Relaxed structures from a DFT study of Ru(cyclo[CCHCHCHCH]) adsorbed on Ru(10-11)

They can include metastable forms and reference structures, such as a clean host or a free molecule. Learned potentials proposed many of the starting structures, and made any amorphous part.

A slab (C5H4Ru57), relaxed in rev-vdW-DF2 with the first 28 atoms held:
66
Lattice="9.7555 0 0 -4.8777 9.4871 0 0 0 25" pbc="T T F"
Ru 3.493 0 6
Ru 8.371 1.355 6
Ru 3.493 2.711 6
Ru -1.385 4.066 6
Ru 3.493 5.421 6
Ru -1.385 6.777 6
Ru 3.493 8.132 6
Ru 0.866 0 6.343
Ru 5.743 1.355 6.343
Ru 0.866 2.711 6.343
Ru 5.744 4.066 6.343
Ru 0.866 5.421 6.343
Ru 5.744 6.777 6.343
Ru 0.866 8.132 6.343
Ru 7.241 0 8.058
Ru 2.363 1.355 8.058
Ru 7.241 2.711 8.058
Ru 2.363 4.066 8.058
Ru -2.515 5.421 8.058
Ru 2.363 6.777 8.058
Ru -2.515 8.132 8.058
Ru 4.614 0 8.401
Ru -0.264 1.355 8.401
Ru 4.614 2.711 8.401
Ru -0.264 4.066 8.401
Ru 4.614 5.421 8.401
Ru -0.264 6.777 8.401
Ru 4.614 8.132 8.401
Ru 1.212 0.006 10.146
Ru 6.1 1.368 10.142
Ru 1.234 5.429 10.133
Ru 1.211 8.135 10.14
Ru 1.217 2.719 10.153
Ru 6.111 4.069 10.179
Ru 6.099 6.777 10.164
Ru 8.351 0.009 10.486
Ru 3.481 1.347 10.46
Ru 8.356 2.714 10.488
Ru 3.496 4.084 10.488
Ru -1.404 5.43 10.479
Ru 3.491 6.787 10.48
Ru -1.417 8.132 10.482
Ru 0.185 4.064 12.144
Ru 0.138 6.788 12.126
Ru 4.995 8.158 12.15
Ru 0.113 9.484 12.136
Ru 0.107 1.367 12.151
Ru 4.96 2.693 12.175
Ru 5.016 5.415 12.245
Ru 2.331 0.023 12.41
Ru 7.199 1.339 12.419
Ru 2.323 8.154 12.408
Ru 2.361 2.594 12.476
Ru 7.301 4.027 12.503
Ru 2.332 5.546 12.472
Ru -2.45 6.796 12.494
Ru 3.413 4.137 14.041
C 5.258 4.863 14.352
C 5.465 6.303 14.411
C 6.582 4.224 14.529
C -2.197 5.28 14.624
C -2.867 6.566 14.593
H 4.691 7.035 14.65
H 6.709 3.246 14.997
H -1.171 5.149 14.965
H -2.478 7.451 15.101

A slab (C5H4Ru57), relaxed in rev-vdW-DF2 with the first 28 atoms held:
66
Lattice="9.7555 0 0 -4.8777 9.4871 0 0 0 25" pbc="T T F"
Ru 3.493 0 6
Ru 8.371 1.355 6
Ru 3.493 2.711 6
Ru -1.385 4.066 6
Ru 3.493 5.421 6
Ru -1.385 6.777 6
Ru 3.493 8.132 6
Ru 0.866 0 6.343
Ru 5.743 1.355 6.343
Ru 0.866 2.711 6.343
Ru 5.744 4.066 6.343
Ru 0.866 5.421 6.343
Ru 5.744 6.777 6.343
Ru 0.866 8.132 6.343
Ru 7.241 0 8.058
Ru 2.363 1.355 8.058
Ru 7.241 2.711 8.058
Ru 2.363 4.066 8.058
Ru -2.515 5.421 8.058
Ru 2.363 6.777 8.058
Ru -2.515 8.132 8.058
Ru 4.614 0 8.401
Ru -0.264 1.355 8.401
Ru 4.614 2.711 8.401
Ru -0.264 4.066 8.401
Ru 4.614 5.421 8.401
Ru -0.264 6.777 8.401
Ru 4.614 8.132 8.401
Ru 1.228 0.004 10.132
Ru 6.109 1.363 10.148
Ru 6.097 4.063 10.123
Ru 6.106 6.771 10.113
Ru 1.213 8.135 10.135
Ru 1.217 2.717 10.165
Ru 1.226 5.432 10.153
Ru 8.357 0.011 10.497
Ru 3.473 1.368 10.484
Ru 8.341 2.717 10.489
Ru 3.475 4.074 10.492
Ru -1.399 5.419 10.488
Ru 3.476 6.777 10.481
Ru -1.416 8.137 10.475
Ru 5.005 0.017 12.126
Ru 5.008 2.71 12.137
Ru 5.035 5.43 12.128
Ru 0.139 6.811 12.13
Ru 0.148 1.393 12.242
Ru 0.141 4.115 12.164
Ru 5.008 8.094 12.188
Ru 2.383 5.479 12.427
Ru -2.54 6.796 12.409
Ru -2.504 9.46 12.426
Ru 7.222 1.351 12.538
Ru 2.399 2.712 12.452
Ru 7.197 4.09 12.496
Ru 2.332 8.106 12.482
Ru 3.879 9.203 14.05
C -0.811 1.69 14.193
C 0.507 2.361 14.265
C 7.877 2.741 14.289
C 0.272 3.811 14.296
C -1.178 4.04 14.287
H 1.351 1.899 14.792
H 0.938 4.484 14.841
H -1.577 4.92 14.799
H 7.028 2.588 14.962

A slab (C5H4Ru57), relaxed in rev-vdW-DF2 with the first 28 atoms held:
66
Lattice="9.7555 0 0 -4.8777 9.4871 0 0 0 25" pbc="T T F"
Ru 3.493 0 6
Ru 8.371 1.355 6
Ru 3.493 2.711 6
Ru -1.385 4.066 6
Ru 3.493 5.421 6
Ru -1.385 6.777 6
Ru 3.493 8.132 6
Ru 0.866 0 6.343
Ru 5.743 1.355 6.343
Ru 0.866 2.711 6.343
Ru 5.744 4.066 6.343
Ru 0.866 5.421 6.343
Ru 5.744 6.777 6.343
Ru 0.866 8.132 6.343
Ru 7.241 0 8.058
Ru 2.363 1.355 8.058
Ru 7.241 2.711 8.058
Ru 2.363 4.066 8.058
Ru -2.515 5.421 8.058
Ru 2.363 6.777 8.058
Ru -2.515 8.132 8.058
Ru 4.614 0 8.401
Ru -0.264 1.355 8.401
Ru 4.614 2.711 8.401
Ru -0.264 4.066 8.401
Ru 4.614 5.421 8.401
Ru -0.264 6.777 8.401
Ru 4.614 8.132 8.401
Ru 6.112 1.36 10.145
Ru 6.107 4.069 10.133
Ru 1.207 5.425 10.144
Ru 1.236 8.13 10.114
Ru 1.229 0.007 10.162
Ru 1.235 2.718 10.157
Ru 6.085 6.787 10.153
Ru 3.478 1.369 10.466
Ru -1.385 2.693 10.507
Ru 3.465 4.073 10.484
Ru -1.414 5.43 10.495
Ru 3.484 6.789 10.497
Ru -1.404 8.117 10.455
Ru 3.504 9.483 10.506
Ru 0.124 4.095 12.138
Ru 5.004 5.402 12.143
Ru 0.126 6.785 12.128
Ru 0.125 1.39 12.227
Ru 4.978 2.772 12.189
Ru 4.971 8.151 12.225
Ru 0.107 9.435 12.173
Ru 7.209 4.065 12.427
Ru 2.326 5.438 12.415
Ru -2.522 6.741 12.415
Ru 2.298 8.124 12.406
Ru 7.17 1.357 12.452
Ru 2.408 2.812 12.492
Ru -2.46 9.404 12.486
Ru 4.011 1.304 13.976
C -0.278 0.576 14.326
C 2.088 0.772 14.441
C 0.808 1.525 14.354
C 5.14 8.695 14.373
C -3.152 8.844 14.508
H 8.464 0.805 14.675
H 0.693 2.538 14.746
H 4.602 7.908 14.911
H -2.521 8.068 14.949

A slab (C5H4Ru57), relaxed in rev-vdW-DF2 with the first 28 atoms held:
66
Lattice="9.7555 0 0 -4.8777 9.4871 0 0 0 25" pbc="T T F"
Ru 3.493 0 6
Ru 8.371 1.355 6
Ru 3.493 2.711 6
Ru -1.385 4.066 6
Ru 3.493 5.421 6
Ru -1.385 6.777 6
Ru 3.493 8.132 6
Ru 0.866 0 6.343
Ru 5.743 1.355 6.343
Ru 0.866 2.711 6.343
Ru 5.744 4.066 6.343
Ru 0.866 5.421 6.343
Ru 5.744 6.777 6.343
Ru 0.866 8.132 6.343
Ru 7.241 0 8.058
Ru 2.363 1.355 8.058
Ru 7.241 2.711 8.058
Ru 2.363 4.066 8.058
Ru -2.515 5.421 8.058
Ru 2.363 6.777 8.058
Ru -2.515 8.132 8.058
Ru 4.614 0 8.401
Ru -0.264 1.355 8.401
Ru 4.614 2.711 8.401
Ru -0.264 4.066 8.401
Ru 4.614 5.421 8.401
Ru -0.264 6.777 8.401
Ru 4.614 8.132 8.401
Ru 1.241 -0.001 10.121
Ru 1.238 5.434 10.123
Ru 1.213 8.149 10.149
Ru 6.099 1.374 10.153
Ru 1.239 2.717 10.185
Ru 6.1 4.061 10.153
Ru 6.087 6.776 10.15
Ru 8.354 0.006 10.473
Ru 3.473 1.355 10.485
Ru 8.347 2.716 10.49
Ru 3.472 4.075 10.484
Ru -1.404 5.425 10.474
Ru 3.464 6.788 10.484
Ru -1.41 8.131 10.484
Ru 5.001 0.012 12.148
Ru 0.117 1.328 12.143
Ru 0.108 4.102 12.146
Ru 4.998 5.418 12.147
Ru 0.123 6.785 12.13
Ru 5.003 8.136 12.13
Ru 4.995 2.711 12.154
Ru 2.343 5.464 12.411
Ru -2.551 6.78 12.418
Ru 2.33 8.138 12.42
Ru -2.532 9.457 12.411
Ru 7.243 1.299 12.523
Ru 7.238 4.134 12.512
Ru 2.353 2.72 12.59
Ru -1.07 2.695 13.987
C 1.197 2.732 14.357
H 0.837 4.93 14.812
H 0.874 0.538 14.854
C 0.62 1.579 15.048
C 0.599 3.887 15.025
C -0.332 2.015 16.011
C -0.345 3.455 15.996
H -0.949 4.096 16.634
H 8.833 1.377 16.663

A slab (C5H4Ru57), relaxed in rev-vdW-DF2 with the first 28 atoms held:
66
Lattice="9.7555 0 0 -4.8777 9.4871 0 0 0 25" pbc="T T F"
Ru 3.493 0 6
Ru 8.371 1.355 6
Ru 3.493 2.711 6
Ru -1.385 4.066 6
Ru 3.493 5.421 6
Ru -1.385 6.777 6
Ru 3.493 8.132 6
Ru 0.866 0 6.343
Ru 5.743 1.355 6.343
Ru 0.866 2.711 6.343
Ru 5.744 4.066 6.343
Ru 0.866 5.421 6.343
Ru 5.744 6.777 6.343
Ru 0.866 8.132 6.343
Ru 7.241 0 8.058
Ru 2.363 1.355 8.058
Ru 7.241 2.711 8.058
Ru 2.363 4.066 8.058
Ru -2.515 5.421 8.058
Ru 2.363 6.777 8.058
Ru -2.515 8.132 8.058
Ru 4.614 0 8.401
Ru -0.264 1.355 8.401
Ru 4.614 2.711 8.401
Ru -0.264 4.066 8.401
Ru 4.614 5.421 8.401
Ru -0.264 6.777 8.401
Ru 4.614 8.132 8.401
Ru 6.107 1.36 10.146
Ru 1.23 2.718 10.124
Ru 6.096 4.071 10.146
Ru 1.226 5.441 10.142
Ru 1.233 8.142 10.15
Ru 1.227 0.005 10.16
Ru 6.122 6.779 10.162
Ru -1.384 5.397 10.444
Ru 3.469 1.367 10.483
Ru 8.355 2.714 10.48
Ru 3.469 4.074 10.478
Ru 3.496 6.799 10.491
Ru -1.417 8.138 10.493
Ru 3.5 9.483 10.505
Ru 5.036 0.009 12.126
Ru 4.985 2.716 12.144
Ru 0.122 4.074 12.131
Ru 5 5.406 12.121
Ru 0.128 6.779 12.136
Ru 0.1 1.414 12.223
Ru 5.001 8.075 12.294
Ru 2.323 2.739 12.412
Ru 7.203 4.084 12.416
Ru 2.33 5.425 12.415
Ru 2.394 0.048 12.473
Ru 7.197 1.479 12.486
Ru -2.478 6.742 12.494
Ru 2.343 8.07 12.479
Ru 8.64 0.078 13.914
C -3.192 7.792 14.071
C 5.205 7.679 14.617
H 4.673 6.732 14.713
C -2.626 9.012 14.655
H -1.552 9.212 14.75
C 1.286 0.113 15.515
C 4.992 8.794 15.546
H 1.453 0.995 16.133
H 4.282 8.771 16.379
